Relaxed structures: Cmcm Hf3AlN(001) on Pnma FeB(110)

4 cells of Hf3AlN(001) on 3 of FeB(110), with [310] along [1-11]; the film is strained by +3.6% and −2.1% in the plane and −0.1% along its normal. The learned potential PET-MAD placed the film on the substrate, for up to three pairs of terminations. DFT then relaxed up to 6 Å on each side of the interface, with the rest of the substrate held and the rest of the film rigid, and the same atoms of each slab alone.

The interface (12 Al, 54 B, 54 Fe, 36 Hf and 12 N atoms), relaxed in r2SCAN+rVV10:
168
Lattice="4.0674 6.2049 0 -8.1348 6.2049 0 0 0 38.4" pbc="T T F"
B -3.602 3.312 7.205
B 0.466 3.312 7.205
B -3.602 9.517 7.205
Fe -1.55 2.619 7.574
Fe -5.617 8.824 7.574
Fe -1.55 8.824 7.574
Fe -6.585 5.035 7.939
Fe -2.518 5.035 7.939
Fe 1.55 5.035 7.939
B -4.533 4.342 8.308
B -0.466 4.342 8.308
B -4.533 10.547 8.308
B -6.567 7.099 8.492
B -2.5 7.099 8.492
B 1.568 7.099 8.492
Fe -4.551 6.407 8.861
Fe -0.484 6.407 8.861
Fe 3.583 6.407 8.861
Fe 0.484 2.617 9.226
Fe -3.583 8.822 9.226
Fe 0.484 8.822 9.226
B -1.568 1.925 9.595
B -5.635 8.129 9.595
B -1.568 8.129 9.595
B -3.602 4.682 9.779
B 0.466 4.682 9.779
B -3.602 10.887 9.779
Fe -1.55 3.989 10.148
Fe 2.518 3.989 10.148
Fe -1.55 10.194 10.148
Fe -6.585 6.405 10.513
Fe -2.518 6.405 10.513
Fe 1.55 6.405 10.513
B -4.533 5.712 10.882
B -0.466 5.712 10.882
B 3.602 5.712 10.882
B -2.5 2.265 11.066
B -6.567 8.47 11.066
B -2.5 8.47 11.066
Fe -0.484 1.572 11.434
Fe -4.551 7.777 11.434
Fe -0.484 7.777 11.434
Fe -3.583 3.987 11.8
Fe 0.484 3.987 11.8
Fe -3.584 10.192 11.8
B -1.568 3.295 12.169
B -5.635 9.5 12.169
B -1.568 9.5 12.169
B -7.669 6.052 12.352
B -3.602 6.052 12.352
B 0.466 6.052 12.352
Fe -5.617 5.359 12.721
Fe -1.55 5.359 12.721
Fe 2.518 5.359 12.721
Fe -6.585 7.775 13.087
Fe -2.518 7.775 13.087
Fe 1.55 7.775 13.087
B -0.466 0.877 13.456
B -4.533 7.082 13.456
B -0.466 7.082 13.456
B 1.552 3.639 13.626
B -2.503 9.84 13.621
B -2.499 3.634 13.656
Fe -0.495 2.935 14.021
Fe -4.558 9.146 13.989
Fe -0.485 9.143 14.008
Fe -3.572 5.361 14.37
Fe 0.469 5.358 14.377
Fe -3.607 11.556 14.358
B -5.65 4.673 14.708
B 2.477 4.679 14.728
B -1.585 4.667 14.774
B 0.473 1.198 14.941
B -3.585 7.405 14.934
B 0.472 7.41 14.944
Fe -5.61 6.722 15.276
Fe -1.551 6.714 15.326
Fe 2.513 6.737 15.298
Fe 1.532 2.95 15.619
Fe -2.56 9.145 15.627
Fe -2.524 2.933 15.712
B -0.451 2.224 16.049
B -4.528 8.439 16.006
B -0.466 8.446 16.027
B -6.588 5.033 16.16
B 1.547 5.026 16.221
B -2.483 5.01 16.302
Fe -4.551 4.343 16.502
Fe -4.562 10.512 16.504
Fe -0.48 4.326 16.584
Fe -7.672 6.671 16.986
Fe -3.591 6.667 16.991
Fe 0.473 6.721 16.996
B -5.677 6.03 17.318
B 2.46 6.018 17.341
B 0.548 2.511 17.498
B -1.545 6.01 17.503
B -3.686 8.741 17.617
B 0.41 8.767 17.57
Fe -5.589 8.013 17.66
Fe -1.659 8.089 17.706
Fe -1.554 1.861 17.884
Fe -2.633 10.477 17.992
Fe 1.652 4.224 18.09
Fe -2.604 4.277 18.295
B -4.745 3.655 18.368
B -0.343 3.553 18.486
B -4.747 9.665 18.768
Al 3.572 5.848 19.279
Hf -5.246 5.533 19.666
Al -2.378 6.408 19.7
Hf 1.21 2.143 19.855
Hf 0.32 5.311 19.902
Hf -0.08 8.335 19.922
Al -2.951 9.091 19.907
Al -1.428 3.083 20.143
Hf -5.194 10.383 21.467
Hf -3.145 4.344 21.772
Hf 2.003 7.226 21.757
Hf -4.218 7.387 21.782
N -5.093 5.383 22.029
N -6.138 8.463 22.035
N 0.998 5.334 22.084
N 0.047 8.493 22.145
Hf -7.043 6.453 22.302
Hf -0.894 6.518 22.443
Hf -1.873 9.604 22.425
Hf 0.111 3.39 22.479
Al -3.861 10.728 24.211
Al -0.778 1.406 24.285
Al -1.839 4.577 24.296
Hf -4.656 5.494 24.287
Hf 1.508 5.454 24.275
Al -2.851 7.656 24.274
Hf -5.657 8.564 24.269
Hf 0.516 8.586 24.295
Hf 0.095 3.394 26.123
Hf -7.023 6.496 26.123
Hf -0.922 6.496 26.123
Hf -1.939 9.599 26.123
N -5.092 5.357 26.485
N 1.009 5.357 26.485
N -6.109 8.46 26.485
N -0.008 8.46 26.485
Hf -3.159 4.227 26.831
Hf -4.175 7.329 26.831
Hf 1.926 7.329 26.831
Hf -5.192 10.431 26.831
Al -1.258 3.074 28.703
Hf -5.524 5.251 28.69
Hf 0.577 5.251 28.69
Al -2.275 6.177 28.703
Al 3.826 6.177 28.703
Hf -6.541 8.353 28.69
Hf -0.44 8.353 28.69
Al -3.291 9.279 28.703
Hf -3.186 4.207 30.58
Hf -4.203 7.309 30.58
Hf 1.898 7.309 30.58
Hf -5.22 10.412 30.58
N -5.142 5.342 31.017
N 0.959 5.342 31.017
N -6.159 8.444 31.017
N -0.058 8.444 31.017
Hf 0.076 3.376 31.159
Hf -7.042 6.478 31.159
Hf -0.941 6.478 31.159
Hf -1.958 9.58 31.159

The strained slab of Cmcm Hf3AlN(001) alone (12 Al, 36 Hf and 12 N atoms), relaxed in r2SCAN+rVV10:
60
Lattice="4.0674 6.2049 0 -8.1348 6.2049 0 0 0 25.6" pbc="T T F"
Al -1.277 3.014 7.097
Al -2.294 6.117 7.097
Al 3.807 6.117 7.097
Al -3.311 9.219 7.097
Hf -5.594 5.224 7.322
Hf 0.507 5.224 7.322
Hf -6.611 8.326 7.322
Hf -0.51 8.326 7.322
Hf -3.189 4.198 9.014
Hf -4.206 7.301 9.014
Hf 1.895 7.301 9.014
Hf -5.223 10.403 9.014
N -5.153 5.318 9.43
N 0.948 5.318 9.43
N -6.17 8.421 9.43
N -0.069 8.421 9.43
Hf 0.047 3.338 9.789
Hf -7.071 6.44 9.789
Hf -0.97 6.44 9.789
Hf -1.987 9.543 9.789
Al -0.879 1.394 11.613
Al -1.896 4.496 11.613
Hf -4.675 5.428 11.613
Hf 1.426 5.428 11.613
Al -2.913 7.599 11.613
Hf -5.692 8.53 11.613
Hf 0.409 8.53 11.613
Al -3.93 10.701 11.613
Hf 0.038 3.353 13.46
Hf -7.08 6.456 13.46
Hf -0.979 6.456 13.46
Hf -1.996 9.558 13.46
N -5.149 5.317 13.821
N 0.952 5.317 13.821
N -6.166 8.419 13.821
N -0.065 8.419 13.821
Hf -3.216 4.186 14.167
Hf -4.233 7.288 14.167
Hf 1.868 7.288 14.167
Hf -5.25 10.391 14.167
Al -1.315 3.034 16.039
Hf -5.581 5.21 16.027
Hf 0.52 5.21 16.027
Al -2.332 6.136 16.039
Al 3.769 6.136 16.039
Hf -6.598 8.313 16.027
Hf -0.497 8.313 16.027
Al -3.349 9.238 16.039
Hf -3.244 4.166 17.916
Hf -4.261 7.268 17.916
Hf 1.841 7.268 17.916
Hf -5.277 10.371 17.916
N -5.2 5.301 18.353
N 0.901 5.301 18.353
N -6.216 8.403 18.353
N -0.115 8.403 18.353
Hf 0.018 3.335 18.496
Hf -7.1 6.437 18.496
Hf -0.998 6.437 18.496
Hf -2.015 9.54 18.496

The interface (12 Al, 54 B, 54 Fe, 36 Hf and 12 N atoms), relaxed in r2SCAN+rVV10:
168
Lattice="4.0674 6.2049 0 -8.1348 6.2049 0 0 0 38.4" pbc="T T F"
Fe 0.484 1.247 7.194
Fe -3.584 7.452 7.194
Fe 0.484 7.452 7.194
B -5.635 6.759 7.563
B -1.568 6.759 7.563
B 2.499 6.759 7.563
B -3.602 3.312 7.747
B 0.466 3.312 7.747
B -3.602 9.517 7.747
Fe -1.55 2.619 8.116
Fe -5.617 8.824 8.116
Fe -1.55 8.824 8.116
Fe -6.585 5.035 8.481
Fe -2.518 5.035 8.481
Fe 1.55 5.035 8.481
B -4.533 4.342 8.85
B -0.466 4.342 8.85
B -4.533 10.547 8.85
B -6.567 7.099 9.034
B -2.5 7.099 9.034
B 1.568 7.099 9.034
Fe -4.551 6.407 9.403
Fe -0.484 6.407 9.403
Fe 3.583 6.407 9.403
Fe 0.484 2.617 9.768
Fe -3.583 8.822 9.768
Fe 0.484 8.822 9.768
B -1.568 1.925 10.137
B -5.635 8.129 10.137
B -1.568 8.129 10.137
B -3.602 4.682 10.321
B 0.466 4.682 10.321
B -3.602 10.887 10.321
Fe -1.55 3.989 10.69
Fe 2.518 3.989 10.69
Fe -1.55 10.194 10.69
Fe -6.585 6.405 11.055
Fe -2.518 6.405 11.055
Fe 1.55 6.405 11.055
B -4.533 5.712 11.424
B -0.466 5.712 11.424
B 3.602 5.712 11.424
B -2.5 2.265 11.608
B -6.567 8.47 11.608
B -2.5 8.47 11.608
Fe -0.484 1.572 11.976
Fe -4.551 7.777 11.976
Fe -0.484 7.777 11.976
Fe -3.583 3.987 12.342
Fe 0.484 3.987 12.342
Fe -3.584 10.192 12.342
B -1.568 3.295 12.711
B -5.635 9.5 12.711
B -1.568 9.5 12.711
B -7.669 6.052 12.895
B -3.602 6.052 12.895
B 0.466 6.052 12.895
Fe -5.617 5.359 13.263
Fe -1.55 5.359 13.263
Fe 2.518 5.359 13.263
Fe -6.613 7.792 13.619
Fe -2.536 7.781 13.62
Fe 1.541 7.786 13.621
B -0.479 0.883 14.004
B -4.553 7.083 13.988
B -0.476 7.091 13.997
B -2.497 3.658 14.188
B 1.564 3.653 14.19
B -2.507 9.862 14.16
Fe -0.489 9.17 14.546
Fe -0.491 2.959 14.573
Fe -4.566 9.152 14.555
Fe -3.578 5.364 14.933
Fe 0.496 5.373 14.931
Fe -3.585 11.562 14.919
B -5.646 4.676 15.305
B -1.57 4.694 15.325
B 2.486 4.676 15.317
B 0.49 7.445 15.445
B 0.473 1.214 15.478
B -3.622 7.419 15.45
Fe 2.53 6.74 15.826
Fe -5.649 6.758 15.794
Fe -1.551 6.756 15.828
Fe -2.556 9.15 16.133
Fe -2.538 2.991 16.213
Fe 1.518 2.952 16.233
B -0.481 2.258 16.597
B -4.559 8.445 16.583
B -0.399 8.482 16.552
B -2.514 11.174 16.84
B -2.469 5.023 16.884
B 1.62 5.041 16.876
Fe -4.548 4.314 17.114
Fe -0.453 4.36 17.12
Fe -4.559 10.494 17.07
Fe -3.623 6.666 17.389
Fe 0.538 6.732 17.392
Fe -7.63 6.665 17.489
B -5.606 6.065 17.778
B -1.592 6.113 17.971
B -3.589 8.745 18.012
B 0.394 2.531 18.058
B 2.622 5.96 18.092
Fe -1.552 8.152 18.076
Fe -1.67 1.857 18.186
B 0.426 8.767 18.241
Fe -5.58 8.122 18.409
Al 1.399 4.094 19.14
Hf -2.199 4.257 19.46
Al -0.205 6.54 19.729
Hf -3.854 10.496 19.716
Al -0.979 9.662 19.847
Al -5.8 6.189 19.94
Hf -3.045 7.356 19.934
Hf -0.165 1.362 20.054
Hf -5.33 8.449 21.602
Hf 0.985 8.416 21.645
Hf 1.906 5.364 21.654
Hf -4.135 5.239 21.882
N -1.205 1.094 22.045
N -2.216 4.185 22.025
N -4.328 10.398 22.007
N -3.297 7.268 22.134
Hf -1.319 6.151 22.335
Hf -2.46 9.266 22.39
Hf -0.33 3.116 22.465
Hf -7.433 6.125 22.459
Al -0.425 8.121 24.223
Hf -2.68 4.059 24.292
Al -5.529 4.974 24.296
Al 0.579 5.044 24.256
Hf -3.765 7.186 24.285
Hf 2.365 7.191 24.262
Al -6.534 8.115 24.276
Hf -4.793 10.289 24.26
Hf -0.318 3.054 26.119
Hf -7.436 6.156 26.119
Hf -1.335 6.156 26.119
Hf -2.352 9.258 26.119
N -1.232 1.09 26.48
N -2.249 4.192 26.48
N -3.266 7.295 26.48
N -4.283 10.397 26.48
Hf -4.183 5.323 26.826
Hf 1.918 5.323 26.826
Hf -5.2 8.426 26.826
Hf 0.901 8.426 26.826
Hf -0.801 1.196 28.686
Al 1.034 3.373 28.698
Hf -1.818 4.299 28.686
Al -6.084 6.476 28.698
Al 0.017 6.476 28.698
Hf -2.834 7.401 28.686
Al -1 9.578 28.698
Hf -3.851 10.504 28.686
Hf -4.155 5.343 30.576
Hf 1.946 5.343 30.576
Hf -5.172 8.446 30.576
Hf 0.929 8.446 30.576
N -1.182 1.106 31.012
N -2.199 4.208 31.012
N -3.216 7.311 31.012
N -4.233 10.413 31.012
Hf -0.299 3.072 31.155
Hf -7.417 6.174 31.155
Hf -1.316 6.174 31.155
Hf -2.333 9.277 31.155

The interface (12 Al, 54 B, 54 Fe, 36 Hf and 12 N atoms), relaxed in r2SCAN+rVV10:
168
Lattice="4.0674 6.2049 0 -8.1348 6.2049 0 0 0 38.4" pbc="T T F"
Fe 0.484 1.247 7.066
Fe -3.584 7.452 7.066
Fe 0.484 7.452 7.066
B -5.635 6.759 7.435
B -1.568 6.759 7.435
B 2.499 6.759 7.435
B -3.602 3.312 7.618
B 0.466 3.312 7.618
B -3.602 9.517 7.618
Fe -1.55 2.619 7.987
Fe -5.617 8.824 7.987
Fe -1.55 8.824 7.987
Fe -6.585 5.035 8.353
Fe -2.518 5.035 8.353
Fe 1.55 5.035 8.353
B -4.533 4.342 8.722
B -0.466 4.342 8.722
B -4.533 10.547 8.722
B -6.567 7.099 8.905
B -2.5 7.099 8.905
B 1.568 7.099 8.905
Fe -4.551 6.407 9.274
Fe -0.484 6.407 9.274
Fe 3.583 6.407 9.274
Fe 0.484 2.617 9.64
Fe -3.583 8.822 9.64
Fe 0.484 8.822 9.64
B -1.568 1.925 10.008
B -5.635 8.129 10.008
B -1.568 8.129 10.008
B -3.602 4.682 10.192
B 0.466 4.682 10.192
B -3.602 10.887 10.192
Fe -1.55 3.989 10.561
Fe 2.518 3.989 10.561
Fe -1.55 10.194 10.561
Fe -6.585 6.405 10.927
Fe -2.518 6.405 10.927
Fe 1.55 6.405 10.927
B -4.533 5.712 11.295
B -0.466 5.712 11.295
B 3.602 5.712 11.295
B -2.5 2.265 11.479
B -6.567 8.47 11.479
B -2.5 8.47 11.479
Fe -0.484 1.572 11.848
Fe -4.551 7.777 11.848
Fe -0.484 7.777 11.848
Fe -3.583 3.987 12.213
Fe 0.484 3.987 12.213
Fe -3.584 10.192 12.213
B -1.568 3.295 12.582
B -5.635 9.5 12.582
B -1.568 9.5 12.582
B -7.669 6.052 12.766
B -3.602 6.052 12.766
B 0.466 6.052 12.766
Fe -5.617 5.359 13.135
Fe -1.55 5.359 13.135
Fe 2.518 5.359 13.135
Fe -6.602 7.787 13.484
Fe -2.551 7.788 13.499
Fe 1.532 7.776 13.486
B -0.482 0.878 13.863
B -4.533 7.085 13.878
B -0.497 7.081 13.852
B -2.514 3.65 14.036
B 1.572 3.658 14.052
B -2.521 9.837 14.064
Fe -0.5 2.958 14.409
Fe -0.513 9.145 14.423
Fe -4.566 9.144 14.457
Fe -3.582 5.343 14.795
Fe 0.486 5.362 14.788
Fe -3.584 11.553 14.801
B -5.654 4.649 15.169
B -1.594 4.675 15.177
B 2.487 4.679 15.207
B 0.476 1.225 15.304
B 0.44 7.417 15.295
B -3.608 7.398 15.389
Fe -5.612 6.723 15.649
Fe -1.602 6.732 15.681
Fe 2.504 6.735 15.698
Fe -2.542 2.93 16.012
Fe 1.498 2.979 16.058
Fe -2.562 9.122 16.139
B -0.485 2.249 16.409
B -0.487 8.434 16.429
B -4.499 8.428 16.531
B -2.511 11.163 16.714
B -2.514 4.945 16.78
B 1.599 5.006 16.774
Fe -4.556 4.274 16.908
Fe -0.501 4.316 16.918
Fe -4.549 10.51 17.013
Fe -7.676 6.665 17.22
Fe 0.453 6.66 17.192
Fe -3.572 6.611 17.508
B -5.61 5.959 17.694
B -1.51 6.036 17.725
B 0.534 8.704 17.834
Fe -5.857 7.974 17.908
Fe -1.571 1.892 18.032
B 0.326 2.611 17.958
B 2.481 6.036 17.993
Fe -1.509 8.078 18.204
B -3.859 8.695 18.185
Hf 1.878 4.016 19.266
Hf -4.147 4.022 19.588
Hf 0.88 7.057 19.733
Hf -7.995 6.256 19.883
Hf -5.03 6.991 19.941
N -6.055 5.073 20.207
N 0.085 5.067 20.229
N -1.02 8.233 20.183
N 1.217 1.906 20.253
Hf -0.756 3.092 20.262
Hf -1.876 6.169 20.269
Hf -2.898 9.337 20.312
Al -4.796 10.597 22.135
Al -2.768 4.244 22.189
Al 2.36 7.348 22.217
Hf -5.601 5.169 22.33
Hf 0.52 5.182 22.316
Al -3.734 7.359 22.315
Hf -6.552 8.345 22.316
Hf -0.52 8.306 22.307
Hf -0.858 3.107 24.099
Hf -1.864 6.207 24.111
Hf -2.904 9.325 24.112
Hf -7.968 6.227 24.152
N 1.067 1.988 24.511
N -6.05 5.09 24.511
N 0.051 5.09 24.511
N -0.966 8.193 24.511
Hf -4.121 3.951 24.878
Hf 1.98 3.951 24.878
Hf -5.138 7.053 24.878
Hf 0.963 7.053 24.878
Hf 0.612 1.872 26.715
Al -2.183 2.809 26.701
Hf -6.506 4.975 26.715
Hf -0.405 4.975 26.715
Al -3.2 5.912 26.701
Al 2.901 5.912 26.701
Hf -1.422 8.077 26.715
Al -4.217 9.014 26.701
Hf -4.109 3.957 28.547
Hf 1.992 3.957 28.547
Hf -5.126 7.06 28.547
Hf 0.975 7.06 28.547
N 1.085 1.99 28.88
N -6.033 5.092 28.88
N 0.068 5.092 28.88
N -0.949 8.195 28.88
Hf -0.87 3.122 29.28
Hf -7.988 6.224 29.28
Hf -1.887 6.224 29.28
Hf -2.904 9.327 29.28
Hf -5.56 5.192 31.007
Hf 0.541 5.192 31.007
Hf -6.576 8.294 31.007
Hf -0.475 8.294 31.007
Al -2.728 4.301 31.222
Al -3.745 7.404 31.222
Al 2.357 7.404 31.222
Al -4.761 10.506 31.222

The strained slab of Cmcm Hf3AlN(001) alone (12 Al, 36 Hf and 12 N atoms), relaxed in r2SCAN+rVV10:
60
Lattice="4.0674 6.2049 0 -8.1348 6.2049 0 0 0 25.6" pbc="T T F"
Hf -4.146 3.938 7.091
Hf 1.955 3.938 7.092
Hf -5.163 7.04 7.092
Hf 0.938 7.04 7.092
N 1.063 1.971 7.261
N -6.055 5.074 7.261
N 0.046 5.074 7.261
N -0.971 8.176 7.261
Hf -0.875 3.11 7.721
Hf -7.993 6.212 7.722
Hf -1.892 6.212 7.721
Hf -2.909 9.315 7.722
Al -2.807 4.239 9.557
Hf -5.612 5.164 9.578
Hf 0.489 5.164 9.578
Al -3.825 7.342 9.557
Al 2.277 7.342 9.557
Hf -6.629 8.266 9.578
Hf -0.528 8.267 9.578
Al -4.841 10.444 9.557
Hf -0.913 3.077 11.409
Hf -8.031 6.179 11.409
Hf -1.929 6.179 11.409
Hf -2.946 9.282 11.409
N 1.015 1.958 11.782
N -6.103 5.06 11.782
N -0.002 5.06 11.782
N -1.019 8.162 11.782
Hf -4.174 3.92 12.149
Hf 1.927 3.92 12.149
Hf -5.191 7.023 12.149
Hf 0.91 7.023 12.149
Hf 0.559 1.842 13.986
Al -2.236 2.779 13.973
Hf -0.458 4.944 13.986
Al -3.253 5.882 13.973
Al 2.848 5.881 13.973
Hf -1.475 8.047 13.986
Al -4.269 8.984 13.973
Hf -2.492 11.149 13.986
Hf -4.162 3.927 15.818
Hf 1.939 3.927 15.818
Hf -5.179 7.029 15.818
Hf 0.922 7.029 15.818
N 1.032 1.959 16.151
N -6.086 5.062 16.151
N 0.015 5.062 16.151
N -1.002 8.164 16.151
Hf -0.923 3.091 16.551
Hf -8.041 6.194 16.551
Hf -1.94 6.194 16.551
Hf -2.957 9.296 16.551
Hf -5.612 5.161 18.278
Hf 0.489 5.161 18.278
Hf -6.629 8.264 18.278
Hf -0.528 8.264 18.278
Al -2.78 4.271 18.493
Al -3.797 7.373 18.493
Al 2.304 7.373 18.493
Al -4.814 10.476 18.493
